Relaxed crystal structures

Cr3FeB2 (F222), relaxed in r2SCAN:
{"group": "F222", "cell": {"a": 4.205, "b": 7.293, "c": 14.399}, "sites": [["Fe", "8f", 0, 0.3343, 0], ["Cr", "8i", 0.25, 0.5845, 0.25], ["Cr", "8g", 0, 0, 0.0838], ["Cr", "8h", 0.25, 0.25, 0.333], ["B", "8g", 0, 0, 0.3751], ["B", "8h", 0.25, 0.25, 0.6241]]}

CrMn3B2 (Fmm2), relaxed in r2SCAN:
{"group": "Fmm2", "cell": {"a": 4.208, "b": 7.286, "c": 7.145}, "sites": [["Cr", "4a", 0, 0, 0.164], ["Mn", "4a", 0, 0, 0.8368], ["Mn", "8c", 0, 0.1639, 0.5], ["B", "8b", 0.25, 0.25, 0.2537]]}

V3MnB2 (Amm2), relaxed in r2SCAN:
{"group": "Amm2", "cell": {"a": 2.96, "b": 3.016, "c": 13.873}, "sites": [["V", "2a", 0, 0, 0], ["B", "2b", 0.5, 0, 0.551], ["B", "2a", 0, 0, 0.6209], ["V", "2b", 0.5, 0, 0.1716], ["Mn", "2a", 0, 0, 0.7847], ["V", "2b", 0.5, 0, 0.3841]]}

V3MnB2 (Amm2), no spin, relaxed in r2SCAN:
{"group": "Amm2", "cell": {"a": 2.931, "b": 2.971, "c": 13.692}, "sites": [["V", "2a", 0, 0, 0], ["B", "2b", 0.5, 0, 0.5514], ["B", "2a", 0, 0, 0.6233], ["V", "2b", 0.5, 0, 0.1758], ["Mn", "2a", 0, 0, 0.786], ["V", "2b", 0.5, 0, 0.3827]]}

V3AlB2 (Pmmn), relaxed in r2SCAN:
{"group": "Pmmn", "origin": 1, "cell": {"a": 2.991, "b": 3.066, "c": 14.027}, "sites": [["V", "2a", 0, 0, 0.0594], ["B", "2a", 0, 0, 0.8927], ["B", "2b", 0, 0.5, 0.1765], ["V", "2b", 0, 0.5, 0.7749], ["Al", "2b", 0, 0.5, 0.3429], ["V", "2b", 0, 0.5, 0.5422]]}

V2AlB2 (Cmmm), no spin, relaxed in r2SCAN:
{"group": "Cmmm", "cell": {"a": 3.003, "b": 11.063, "c": 3.059}, "sites": [["Al", "2a", 0, 0, 0], ["B", "4i", 0, 0.207, 0], ["V", "4j", 0, 0.3511, 0.5]]}

Cr3AlB2 (Pmmn), relaxed in r2SCAN:
{"group": "Pmmn", "origin": 1, "cell": {"a": 2.926, "b": 2.938, "c": 13.787}, "sites": [["Cr", "2a", 0, 0, 0.0591], ["B", "2a", 0, 0, 0.8952], ["B", "2b", 0, 0.5, 0.1765], ["Cr", "2b", 0, 0.5, 0.7777], ["Al", "2b", 0, 0.5, 0.3393], ["Cr", "2b", 0, 0.5, 0.5462]]}

Cr3AlB2 (Pmm2), relaxed in r2SCAN:
{"group": "Pmm2", "cell": {"a": 2.917, "b": 2.931, "c": 14.278}, "sites": [["Cr", "1a", 0, 0, 0], ["B", "1d", 0.5, 0.5, 0.0408], ["B", "1b", 0, 0.5, 0.1119], ["Cr", "1c", 0.5, 0, 0.1574], ["Cr", "1b", 0, 0.5, 0.27], ["B", "1c", 0.5, 0, 0.3153], ["B", "1a", 0, 0, 0.3842], ["Cr", "1d", 0.5, 0.5, 0.4287], ["Al", "1a", 0, 0, 0.5426], ["Cr", "1d", 0.5, 0.5, 0.6568], ["Al", "1a", 0, 0, 0.7734], ["Cr", "1d", 0.5, 0.5, 0.8833]]}

Cr3AlB2 (Pmm2), no spin, relaxed in r2SCAN:
{"group": "Pmm2", "cell": {"a": 2.879, "b": 2.871, "c": 14.244}, "sites": [["Cr", "1a", 0, 0, 0], ["B", "1d", 0.5, 0.5, 0.0514], ["B", "1b", 0, 0.5, 0.1212], ["Cr", "1c", 0.5, 0, 0.1671], ["Cr", "1b", 0, 0.5, 0.2804], ["B", "1c", 0.5, 0, 0.3271], ["B", "1a", 0, 0, 0.3975], ["Cr", "1d", 0.5, 0.5, 0.4393], ["Al", "1a", 0, 0, 0.5571], ["Cr", "1d", 0.5, 0.5, 0.6718], ["Al", "1a", 0, 0, 0.7918], ["Cr", "1d", 0.5, 0.5, 0.9001]]}

V3FeB2 (Pmm2), relaxed in r2SCAN:
{"group": "Pmm2", "cell": {"a": 2.951, "b": 3.004, "c": 13.871}, "sites": [["V", "1a", 0, 0, 0], ["B", "1d", 0.5, 0.5, 0.0507], ["B", "1b", 0, 0.5, 0.1222], ["V", "1c", 0.5, 0, 0.1717], ["V", "1b", 0, 0.5, 0.2903], ["B", "1c", 0.5, 0, 0.3402], ["B", "1a", 0, 0, 0.4106], ["V", "1d", 0.5, 0.5, 0.4618], ["Fe", "1a", 0, 0, 0.5734], ["V", "1d", 0.5, 0.5, 0.6744], ["Fe", "1a", 0, 0, 0.7835], ["V", "1d", 0.5, 0.5, 0.8833]]}

Cr3AlB2 (Pmmm), relaxed in r2SCAN:
{"group": "Pmmm", "cell": {"a": 2.914, "b": 2.94, "c": 13.967}, "sites": [["Al", "1a", 0, 0, 0], ["Cr", "2t", 0.5, 0.5, 0.1171], ["B", "2q", 0, 0, 0.16], ["B", "2s", 0.5, 0, 0.2295], ["Cr", "2r", 0, 0.5, 0.2818], ["Cr", "2s", 0.5, 0, 0.3911], ["Al", "1g", 0, 0.5, 0.5]]}

Cr3MnB2 (F222), relaxed in r2SCAN:
{"group": "F222", "cell": {"a": 4.206, "b": 7.322, "c": 14.486}, "sites": [["Mn", "8f", 0, 0.3322, 0], ["Cr", "8i", 0.25, 0.5834, 0.25], ["Cr", "8g", 0, 0, 0.0824], ["Cr", "8h", 0.25, 0.25, 0.3304], ["B", "8g", 0, 0, 0.3746], ["B", "8h", 0.25, 0.25, 0.6256]]}
